Relaxed structures from a DFT study of C on Si's site next to interstitial H in SiC (F-43m)

They can include metastable forms and reference structures, such as a clean host or a free molecule. Learned potentials proposed many of the starting structures, and made any amorphous part.

A periodic cell (C129HSi127, charge +1), relaxed in HSE06:
257
Lattice="-8.6979 8.6979 8.6979 8.6979 -8.6979 8.6979 8.6979 8.6979 -8.6979" pbc="T T T"
Si 4.352 4.352 -4.353
Si 6.534 6.535 -4.364
C 5.443 5.444 -3.276
C 9.787 5.439 -3.267
C 7.615 7.615 -3.268
C 5.438 9.787 -3.267
Si 4.344 2.175 -2.175
Si 8.695 2.18 -2.181
Si 13.05 2.168 -2.168
Si 2.175 4.344 -2.175
Si 10.874 4.346 -2.176
Si 6.525 4.354 -2.183
Si 4.353 6.525 -2.183
Si 8.699 6.525 -2.178
Si 2.18 8.695 -2.181
Si 6.524 8.7 -2.178
Si 4.346 10.875 -2.176
Si 2.167 13.051 -2.168
C 3.244 1.09 -1.074
C 7.608 1.091 -1.09
C 11.955 1.087 -1.088
C 1.089 3.244 -1.074
C 14.172 3.218 -1.078
C 5.435 3.265 -1.091
C 9.784 3.262 -1.091
C 3.264 5.436 -1.091
C 7.611 5.438 -1.092
C 11.971 5.421 -1.087
C 1.09 7.609 -1.09
C 5.437 7.612 -1.092
C 3.262 9.784 -1.091
C 5.421 11.972 -1.087
C 3.218 14.173 -1.078
Si 4.344 0.004 0.004
Si 8.694 0.003 0.003
Si 15.25 2.114 0.028
Si 2.227 2.227 0.028
Si 6.522 2.176 -0.003
Si 10.867 2.176 0
Si 0.003 4.345 0.004
Si 8.697 4.349 -0.004
Si 13.062 4.331 0.004
Si 4.368 4.368 0
Si 2.176 6.523 -0.003
Si 6.53 6.53 -0.004
Si 0.002 8.694 0.003
Si 4.349 8.697 -0.004
Si 2.176 10.867 0
Si 4.331 13.063 0.004
Si 2.113 15.25 0.028
H 0.618 0.619 0.619
C 3.244 -1.074 1.09
C 7.608 -1.09 1.091
C 11.955 -1.088 1.087
C 5.434 1.089 1.089
C 9.783 1.089 1.089
C 14.118 1.083 1.083
C -1.074 3.244 1.09
C 3.301 3.301 1.103
C 7.61 3.261 1.084
C 11.959 3.26 1.088
C 1.089 5.435 1.089
C 5.449 5.449 1.087
C 9.786 5.434 1.084
C -1.091 7.609 1.091
C 3.261 7.611 1.084
C 7.615 7.615 1.084
C 1.089 9.783 1.089
C 5.434 9.786 1.084
C 3.26 11.959 1.088
C 1.083 14.119 1.083
C 1.242 1.242 1.242
Si 15.25 0.028 2.114
Si 0.028 15.25 2.114
Si 4.344 -2.175 2.175
Si 8.695 -2.181 2.18
Si 13.05 -2.168 2.168
Si 2.227 0.028 2.227
Si 6.522 -0.003 2.176
Si 10.867 0 2.176
Si 0.027 2.227 2.227
Si 4.366 2.186 2.186
Si 8.695 2.175 2.175
Si 13.039 2.178 2.178
Si -2.175 4.344 2.175
Si 2.185 4.367 2.186
Si 6.527 4.35 2.17
Si 10.87 4.351 2.175
Si -0.003 6.523 2.176
Si 4.35 6.528 2.17
Si 8.699 6.523 2.167
Si -2.182 8.695 2.18
Si 2.175 8.695 2.175
Si 6.523 8.7 2.167
Si 0 10.867 2.176
Si 4.351 10.871 2.175
Si 2.177 13.039 2.178
Si -2.168 13.051 2.168
C 1.089 -1.074 3.244
C 14.172 -1.078 3.218
C -1.074 1.09 3.244
C -1.078 14.173 3.218
C 5.435 -1.091 3.265
C 9.784 -1.091 3.262
C 3.301 1.103 3.301
C 7.61 1.084 3.261
C 11.959 1.087 3.26
C 1.103 3.301 3.301
C 5.448 3.268 3.269
C 9.785 3.265 3.265
C 14.131 3.261 3.261
C -1.092 5.436 3.265
C 3.268 5.448 3.269
C 7.614 5.435 3.256
C 11.954 5.44 3.268
C 1.084 7.611 3.261
C 5.434 7.614 3.256
C 9.784 7.61 3.258
C -1.091 9.784 3.262
C 3.264 9.785 3.265
C 7.609 9.784 3.258
C 1.087 11.959 3.26
C 5.44 11.954 3.268
C 3.261 14.131 3.262
Si 2.174 -2.175 4.344
Si 10.874 -2.176 4.346
Si 0.003 0.004 4.345
Si 8.697 -0.004 4.349
Si 13.062 0.004 4.331
Si -2.175 2.175 4.344
Si 4.348 4.349 4.349
Si 8.692 4.347 4.347
Si 6.511 6.511 4.326
Si -0.004 8.697 4.349
Si 4.347 8.692 4.347
Si 8.694 8.694 4.332
Si -2.177 10.875 4.346
Si 0.004 13.063 4.331
Si 4.352 -4.353 4.353
Si 6.525 -2.183 4.354
Si 4.368 0 4.369
Si 2.185 2.186 4.367
Si 6.527 2.17 4.35
Si 10.87 2.175 4.351
Si -4.354 4.352 4.353
Si 0 4.368 4.369
Si -2.183 6.525 4.354
Si 2.169 6.528 4.35
Si 2.174 10.871 4.351
C 5.443 -3.276 5.444
C 9.787 -3.267 5.439
C 3.264 -1.091 5.436
C 7.611 -1.092 5.438
C 11.971 -1.087 5.421
C 1.089 1.089 5.435
C 5.449 1.087 5.449
C 9.786 1.084 5.434
C -1.092 3.265 5.436
C 3.268 3.268 5.448
C 7.613 3.256 5.435
C 11.954 3.268 5.44
C -3.276 5.444 5.444
C 1.086 5.449 5.449
C 5.434 5.434 5.434
C 9.78 5.447 5.447
C -1.092 7.612 5.438
C 3.255 7.614 5.435
C 7.596 7.596 5.411
C -3.268 9.787 5.439
C 1.084 9.786 5.434
C 5.446 9.78 5.447
C -1.087 11.972 5.421
C 3.268 11.954 5.44
Si 6.534 -4.365 6.535
Si 4.353 -2.183 6.525
Si 8.699 -2.178 6.525
Si 2.176 -0.003 6.523
Si 6.53 -0.004 6.53
Si -0.003 2.176 6.523
Si 4.35 2.17 6.528
Si 8.699 2.167 6.523
Si 6.511 4.326 6.511
Si -2.183 4.354 6.525
Si 2.169 4.35 6.528
Si -4.365 6.535 6.535
Si -0.005 6.53 6.53
Si 4.325 6.511 6.511
Si 8.64 6.494 6.494
Si 6.494 8.64 6.494
Si -2.178 8.7 6.525
Si 2.167 8.7 6.523
C 7.615 -3.268 7.615
C 1.09 -1.09 7.609
C 5.437 -1.092 7.612
C -1.091 1.091 7.609
C 3.261 1.084 7.611
C 7.615 1.084 7.615
C 1.084 3.261 7.611
C 5.434 3.256 7.614
C 9.784 3.258 7.61
C -1.092 5.438 7.612
C 3.255 5.435 7.614
C 7.596 5.411 7.597
C -3.268 7.615 7.615
C 1.084 7.615 7.615
C 5.411 7.596 7.597
C 9.571 7.705 7.705
C 7.705 9.571 7.705
C 8.383 8.384 8.384
Si 6.494 6.494 8.641
Si 2.18 -2.181 8.695
Si 6.524 -2.178 8.7
Si 0.002 0.003 8.694
Si 4.349 -0.004 8.697
Si -2.182 2.18 8.695
Si 2.175 2.175 8.695
Si 6.523 2.167 8.7
Si -0.004 4.349 8.697
Si 4.347 4.347 8.692
Si 8.694 4.332 8.694
Si -2.178 6.525 8.7
Si 2.167 6.523 8.7
Si 4.331 8.694 8.694
C 7.705 7.705 9.571
C 5.438 -3.267 9.787
C 3.262 -1.091 9.784
C 1.089 1.089 9.783
C 5.434 1.084 9.786
C -1.091 3.262 9.784
C 3.264 3.265 9.785
C 7.609 3.258 9.785
C -3.268 5.438 9.787
C 1.084 5.434 9.786
C 5.446 5.447 9.78
Si 4.346 -2.176 10.875
Si 2.176 0 10.868
Si 0 2.176 10.868
Si 4.351 2.175 10.871
Si -2.177 4.346 10.875
Si 2.174 4.351 10.871
C 5.421 -1.087 11.972
C 3.26 1.087 11.959
C 1.087 3.26 11.959
C 5.44 3.268 11.954
C -1.087 5.421 11.972
C 3.268 5.44 11.954
Si 2.177 2.178 13.039
Si 2.167 -2.168 13.051
Si 4.331 0.004 13.063
Si -2.168 2.168 13.051
Si 0.004 4.331 13.063
C 1.083 1.083 14.119
C 3.261 3.261 14.131
C 3.218 -1.078 14.173
C -1.078 3.218 14.173
Si 2.113 0.028 15.25
Si 0.028 2.114 15.25

A periodic cell (C129HSi127, net moment 1 μB), relaxed in HSE06:
257
Lattice="-8.6979 8.6979 8.6979 8.6979 -8.6979 8.6979 8.6979 8.6979 -8.6979" pbc="T T T"
C 11.959 5.435 -5.436
Si 4.351 4.351 -4.352
Si 6.533 6.534 -4.366
C 11.964 3.257 -3.259
C 5.443 5.443 -3.274
C 9.787 5.439 -3.267
C 7.615 7.615 -3.268
C 5.439 9.787 -3.267
C 3.257 11.964 -3.259
Si 4.342 2.174 -2.171
Si 8.696 2.18 -2.181
Si 2.174 4.342 -2.171
Si 10.874 4.347 -2.178
Si 6.525 4.354 -2.182
Si 4.353 6.525 -2.182
Si 8.7 6.525 -2.179
Si 2.18 8.696 -2.181
Si 6.525 8.7 -2.179
Si 4.347 10.875 -2.178
C 3.248 1.094 -1.074
C 7.609 1.091 -1.09
C 11.957 1.087 -1.088
C 1.093 3.248 -1.074
C 14.17 3.222 -1.08
C 5.437 3.266 -1.091
C 9.784 3.262 -1.09
C 3.265 5.437 -1.091
C 7.612 5.439 -1.091
C 11.971 5.423 -1.087
C 1.09 7.609 -1.09
C 5.438 7.613 -1.091
C 3.262 9.785 -1.09
C 1.086 11.958 -1.088
C 5.422 11.971 -1.087
C 3.221 14.17 -1.08
Si 4.341 0.005 0.005
Si 8.695 0.002 0.002
Si 15.265 2.111 0.015
Si 2.219 2.22 0.03
Si 6.522 2.176 -0.002
Si 10.871 2.174 -0.001
Si 0.005 4.341 0.005
Si 8.698 4.349 -0.003
Si 13.064 4.329 0.002
Si 4.367 4.367 0.001
Si 2.176 6.522 -0.002
Si 6.53 6.53 -0.003
Si 0.002 8.696 0.002
Si 4.349 8.698 -0.003
Si 2.174 10.871 -0.001
Si 4.328 13.065 0.002
Si 2.111 15.266 0.015
H 0.601 0.602 0.602
C 3.248 -1.074 1.094
C 7.609 -1.09 1.091
C 11.957 -1.088 1.087
C 5.436 1.09 1.09
C 9.784 1.088 1.088
C 14.129 1.082 1.082
C -1.075 3.248 1.094
C 3.299 3.3 1.102
C 7.611 3.261 1.084
C 11.961 3.259 1.087
C 1.089 5.436 1.09
C 5.449 5.449 1.086
C 9.786 5.434 1.085
C -1.09 7.609 1.091
C 3.261 7.611 1.084
C 7.614 7.615 1.085
C 1.087 9.784 1.088
C 5.434 9.787 1.085
C -1.088 11.958 1.087
C 3.258 11.962 1.087
C 1.082 14.129 1.082
C 1.231 1.231 1.231
Si 15.265 0.014 2.111
Si 0.014 15.266 2.111
Si 4.342 -2.172 2.174
Si 8.696 -2.181 2.18
Si 2.219 0.03 2.22
Si 6.522 -0.002 2.177
Si 10.871 -0.001 2.175
Si 0.029 2.22 2.22
Si 4.364 2.186 2.186
Si 8.697 2.174 2.174
Si 13.048 2.173 2.173
Si -2.172 4.342 2.175
Si 10.873 4.349 2.174
Si 2.185 4.364 2.186
Si 6.528 4.351 2.171
Si -0.002 6.522 2.177
Si 4.351 6.528 2.171
Si 8.699 6.523 2.171
Si -2.181 8.696 2.18
Si 2.174 8.697 2.174
Si 6.523 8.7 2.171
Si -0.002 10.871 2.175
Si 4.348 10.873 2.174
Si 2.172 13.049 2.173
C 1.093 -1.074 3.248
C 14.17 -1.08 3.222
C -1.075 1.094 3.248
C -1.08 14.17 3.222
C 11.964 -3.259 3.258
C 5.437 -1.091 3.266
C 9.784 -1.09 3.263
C 3.299 1.102 3.3
C 7.611 1.084 3.261
C 11.961 1.087 3.259
C 1.102 3.3 3.3
C 5.447 3.268 3.268
C 9.785 3.261 3.261
C 14.132 3.262 3.262
C -1.091 5.437 3.266
C 3.268 5.448 3.268
C 7.612 5.434 3.255
C 11.955 5.439 3.267
C 1.084 7.611 3.261
C 5.433 7.613 3.255
C -1.091 9.785 3.263
C 3.26 9.786 3.261
C -3.259 11.964 3.258
C 1.087 11.962 3.259
C 5.439 11.955 3.267
Si 2.174 -2.172 4.343
Si 10.874 -2.178 4.347
Si 0.005 0.005 4.341
Si 8.698 -0.003 4.349
Si 13.064 0.002 4.329
Si -2.172 2.174 4.343
Si 10.873 2.174 4.349
Si 8.695 4.346 4.346
Si 6.515 6.515 4.333
Si -0.004 8.698 4.349
Si 4.345 8.695 4.346
Si 8.691 8.692 4.343
Si -2.178 10.875 4.347
Si 2.174 10.873 4.349
Si 0.001 13.065 4.329
Si 4.351 -4.352 4.351
Si 6.525 -2.182 4.354
Si 4.367 0.001 4.367
Si 2.185 2.186 4.364
Si 6.528 2.171 4.351
Si -4.352 4.351 4.351
Si 0.001 4.367 4.367
Si 4.35 4.35 4.35
Si -2.182 6.525 4.354
Si 2.171 6.528 4.351
Si 10.862 6.526 4.356
Si 6.525 10.863 4.356
C 11.959 -5.436 5.435
C 5.443 -3.274 5.443
C 9.787 -3.267 5.439
C 3.265 -1.091 5.437
C 7.612 -1.091 5.439
C 11.971 -1.087 5.423
C 1.089 1.09 5.436
C 5.448 1.086 5.449
C 9.786 1.085 5.434
C -1.091 3.266 5.437
C 3.268 3.268 5.448
C 7.612 3.255 5.434
C -3.274 5.443 5.443
C 1.086 5.449 5.449
C 5.433 5.433 5.433
C 9.776 5.436 5.436
C -1.092 7.613 5.439
C 3.255 7.613 5.434
C 7.595 7.596 5.411
C -3.268 9.787 5.439
C 1.084 9.787 5.434
C 5.436 9.776 5.436
C -1.087 11.971 5.423
Si 6.533 -4.366 6.534
Si 4.353 -2.182 6.525
Si 8.7 -2.179 6.526
Si 2.176 -0.002 6.522
Si 6.53 -0.003 6.53
Si -0.002 2.176 6.522
Si 4.351 2.171 6.528
Si 8.699 2.171 6.523
Si 6.515 4.333 6.515
Si -2.182 4.354 6.525
Si 2.171 4.351 6.528
Si 10.862 4.356 6.526
Si -4.367 6.534 6.534
Si -0.004 6.53 6.53
Si 4.333 6.515 6.515
Si 8.657 6.508 6.508
Si -2.18 8.7 6.526
Si 2.17 8.7 6.523
Si 6.508 8.657 6.508
Si 4.356 10.863 6.526
C 7.615 -3.268 7.615
C 1.09 -1.09 7.609
C 5.438 -1.091 7.613
C -1.09 1.091 7.609
C 3.261 1.084 7.611
C 7.614 1.085 7.615
C 1.084 3.261 7.611
C 5.433 3.255 7.613
C -1.092 5.439 7.613
C 3.255 5.434 7.613
C 7.595 5.411 7.596
C -3.268 7.615 7.615
C 1.085 7.615 7.615
C 5.411 7.596 7.596
C 9.593 7.674 7.674
C 7.674 9.594 7.674
C 8.349 8.35 8.35
Si 2.18 -2.181 8.696
Si 6.525 -2.179 8.7
Si 0.002 0.002 8.696
Si 4.349 -0.003 8.698
Si -2.181 2.18 8.696
Si 2.174 2.174 8.697
Si 6.523 2.171 8.7
Si -0.004 4.349 8.698
Si 4.345 4.346 8.695
Si 8.691 4.343 8.692
Si -2.179 6.525 8.7
Si 2.17 6.523 8.7
Si 6.508 6.508 8.657
Si 4.343 8.692 8.692
C 7.674 7.674 9.594
C 5.439 -3.267 9.787
C 3.262 -1.09 9.785
C 1.087 1.088 9.784
C 5.434 1.085 9.787
C -1.091 3.263 9.785
C 3.26 3.261 9.786
C -3.268 5.439 9.787
C 1.084 5.434 9.787
C 5.436 5.436 9.776
Si 4.347 -2.178 10.875
Si 2.174 -0.001 10.871
Si -0.002 2.174 10.871
Si 4.348 2.174 10.873
Si -2.178 4.347 10.875
Si 2.174 4.349 10.873
Si 6.525 4.356 10.863
Si 4.356 6.526 10.863
C 1.086 -1.088 11.958
C 5.422 -1.087 11.971
C -1.088 1.087 11.958
C 3.258 1.087 11.962
C 1.087 3.259 11.962
C -1.087 5.423 11.971
Si 2.172 2.173 13.049
Si 4.328 0.002 13.065
Si 0.001 4.329 13.065
C 1.082 1.082 14.129
C 3.221 -1.08 14.17
C -1.08 3.222 14.17
Si 2.111 0.015 15.266
Si 0.014 2.111 15.266

A periodic cell (C129HSi127, charge +1), relaxed in DD-r2SCAN (15.3% exact exchange):
257
Lattice="-8.6886 8.6886 8.6886 8.6886 -8.6886 8.6886 8.6886 8.6886 -8.6886" pbc="T T T"
Si 6.527 6.528 -4.359
Si 4.348 4.348 -4.348
C 11.953 3.252 -3.254
C 5.437 5.438 -3.272
C 9.776 5.433 -3.263
C 7.606 7.607 -3.264
C 5.432 9.777 -3.263
Si 4.34 2.173 -2.173
Si 8.686 2.178 -2.178
Si 13.036 2.165 -2.165
Si 2.173 4.34 -2.173
Si 6.518 4.349 -2.18
Si 10.863 4.341 -2.173
Si 4.349 6.518 -2.18
Si 8.69 6.518 -2.175
Si 2.177 8.686 -2.178
Si 6.517 8.691 -2.175
Si 4.341 10.863 -2.173
Si 2.165 13.037 -2.165
C 3.241 1.089 -1.072
C 7.6 1.089 -1.089
C 11.943 1.085 -1.086
C 1.088 3.241 -1.072
C 14.156 3.216 -1.077
C 5.43 3.261 -1.09
C 9.773 3.259 -1.089
C 3.261 5.43 -1.09
C 7.603 5.432 -1.09
C 11.958 5.416 -1.085
C 1.089 7.601 -1.089
C 5.432 7.604 -1.09
C 3.258 9.774 -1.089
C 1.085 11.943 -1.086
C 5.415 11.959 -1.085
C 3.215 14.157 -1.077
Si 4.34 0.004 0.004
Si 8.685 0.003 0.003
Si 15.232 2.113 0.03
Si 2.223 2.224 0.027
Si 6.515 2.174 -0.002
Si 10.856 2.174 0
Si 0.003 4.34 0.004
Si 8.687 4.345 -0.004
Si 13.047 4.327 0.005
Si 4.363 4.363 0.001
Si 2.173 6.516 -0.002
Si 6.522 6.523 -0.004
Si 0.002 8.685 0.003
Si 4.344 8.688 -0.004
Si 2.173 10.856 0
Si 4.326 13.048 0.005
Si 2.113 15.233 0.03
H 0.617 0.618 0.618
C 3.241 -1.073 1.089
C 7.6 -1.089 1.09
C 11.943 -1.087 1.086
C 5.428 1.088 1.088
C 9.772 1.088 1.088
C 14.103 1.083 1.083
C -1.073 3.241 1.089
C 3.296 3.296 1.102
C 7.602 3.258 1.084
C 11.946 3.257 1.087
C 1.087 5.429 1.088
C 5.442 5.443 1.086
C 9.775 5.429 1.083
C -1.09 7.601 1.09
C 3.257 7.603 1.084
C 7.606 7.607 1.083
C 1.087 9.773 1.088
C 5.428 9.776 1.083
C -1.087 11.943 1.086
C 3.256 11.946 1.087
C 1.082 14.104 1.083
C 1.24 1.24 1.24
Si 15.232 0.029 2.114
Si 0.029 15.233 2.114
Si 4.34 -2.173 2.173
Si 8.686 -2.178 2.178
Si 13.036 -2.165 2.166
Si 2.223 0.027 2.224
Si 6.515 -0.002 2.174
Si 10.856 0 2.174
Si 0.026 2.224 2.224
Si 4.361 2.183 2.184
Si 8.686 2.173 2.173
Si 13.024 2.176 2.176
Si -2.174 4.34 2.173
Si 6.52 4.346 2.168
Si 10.859 4.347 2.173
Si 2.183 4.362 2.184
Si -0.003 6.516 2.174
Si 4.345 6.521 2.168
Si 8.69 6.516 2.165
Si -2.179 8.686 2.178
Si 2.172 8.686 2.173
Si 6.516 8.69 2.165
Si 0 10.856 2.174
Si 4.346 10.859 2.173
Si -2.166 13.037 2.166
Si 2.175 13.025 2.176
C 1.088 -1.073 3.242
C 14.156 -1.077 3.216
C -1.073 1.089 3.242
C -1.077 14.157 3.216
C 11.953 -3.254 3.253
C 5.43 -1.09 3.262
C 9.773 -1.09 3.259
C 3.296 1.101 3.297
C 7.602 1.083 3.258
C 11.946 1.087 3.257
C 1.101 3.296 3.297
C 5.441 3.265 3.265
C 9.774 3.261 3.261
C 14.115 3.258 3.259
C -1.091 5.43 3.262
C 3.264 5.442 3.265
C 7.605 5.429 3.253
C 11.94 5.434 3.265
C 1.083 7.603 3.258
C 5.428 7.605 3.253
C 9.773 7.602 3.255
C -1.09 9.774 3.259
C 3.261 9.775 3.261
C 7.601 9.774 3.255
C 1.086 11.946 3.257
C 5.434 11.941 3.265
C 3.258 14.116 3.259
Si 4.348 -4.349 4.348
Si 2.173 -2.173 4.341
Si 6.518 -2.18 4.349
Si 10.863 -2.174 4.342
Si 0.003 0.004 4.341
Si 8.687 -0.004 4.345
Si 13.047 0.004 4.327
Si -2.174 2.173 4.341
Si 6.52 2.168 4.346
Si 10.859 2.173 4.347
Si -4.349 4.348 4.348
Si 4.344 4.344 4.344
Si 8.682 4.342 4.342
Si -2.181 6.518 4.349
Si 2.167 6.521 4.346
Si 6.503 6.504 4.322
Si -0.004 8.688 4.345
Si 4.342 8.683 4.342
Si 8.684 8.685 4.328
Si -2.174 10.863 4.342
Si 2.172 10.859 4.347
Si 0.004 13.048 4.327
Si 4.363 0 4.363
Si 2.183 2.183 4.362
Si 0 4.363 4.363
C 5.437 -3.272 5.438
C 9.776 -3.264 5.433
C 3.261 -1.09 5.43
C 7.603 -1.091 5.432
C 11.958 -1.086 5.416
C 1.087 1.088 5.429
C 5.443 1.085 5.443
C 9.775 1.083 5.429
C -1.091 3.261 5.43
C 3.264 3.265 5.442
C 7.605 3.252 5.429
C 11.94 3.265 5.435
C -3.272 5.438 5.438
C 1.085 5.443 5.443
C 5.428 5.428 5.429
C 9.769 5.441 5.441
C -1.091 7.604 5.432
C 3.252 7.605 5.429
C 7.588 7.588 5.406
C -3.264 9.777 5.433
C 1.082 9.776 5.429
C 5.44 9.769 5.441
C -1.086 11.959 5.416
Si 6.527 -4.36 6.528
Si 4.349 -2.18 6.519
Si 8.69 -2.175 6.518
Si 2.173 -0.002 6.516
Si 6.522 -0.004 6.523
Si -0.003 2.174 6.516
Si 4.345 2.168 6.521
Si 8.69 2.165 6.517
Si -2.181 4.349 6.519
Si 2.167 4.346 6.521
Si 6.504 4.321 6.504
Si -4.36 6.528 6.528
Si -0.005 6.523 6.523
Si 4.321 6.504 6.504
Si 8.631 6.487 6.487
Si 6.487 8.632 6.487
Si -2.176 8.691 6.518
Si 2.164 8.69 6.517
C 7.606 -3.264 7.607
C 1.089 -1.089 7.601
C 5.432 -1.091 7.604
C -1.09 1.089 7.601
C 3.257 1.083 7.603
C 7.606 1.083 7.607
C 1.083 3.258 7.603
C 5.428 3.252 7.606
C -1.091 5.432 7.604
C 3.252 5.429 7.606
C 7.588 5.406 7.589
C -3.265 7.607 7.607
C 1.082 7.607 7.607
C 5.405 7.588 7.588
C 9.564 7.694 7.695
C 7.694 9.565 7.695
C 8.377 8.378 8.378
Si 6.487 6.487 8.632
Si 2.177 -2.178 8.687
Si 6.517 -2.175 8.691
Si 0.002 0.003 8.685
Si 4.344 -0.004 8.688
Si -2.179 2.178 8.687
Si 2.172 2.173 8.686
Si 6.516 2.165 8.691
Si -0.004 4.345 8.688
Si 4.342 4.342 8.683
Si 8.684 4.327 8.685
Si -2.176 6.518 8.691
Si 2.164 6.516 8.691
Si 4.327 8.685 8.685
C 7.694 7.694 9.565
C 5.432 -3.264 9.777
C 3.258 -1.09 9.774
C 1.087 1.088 9.773
C 5.428 1.083 9.776
C -1.09 3.259 9.774
C 3.261 3.261 9.775
C -3.264 5.433 9.777
C 1.082 5.429 9.776
C 5.44 5.441 9.769
Si 4.341 -2.174 10.864
Si 2.173 0 10.856
Si 0 2.174 10.856
Si 4.346 2.173 10.859
Si -2.174 4.341 10.864
Si 2.172 4.347 10.859
C 3.256 1.087 11.946
C 1.086 3.257 11.946
C 5.434 3.265 11.941
C 5.415 -1.086 11.959
C -1.086 5.416 11.959
Si 2.165 -2.165 13.037
Si 4.326 0.004 13.048
Si -2.166 2.165 13.037
Si 2.175 2.176 13.025
Si 0.004 4.327 13.048
C 1.082 1.083 14.104
C 3.258 3.258 14.116
C 3.215 -1.077 14.157
C -1.077 3.216 14.157
Si 2.113 0.029 15.233
Si 0.029 2.113 15.233
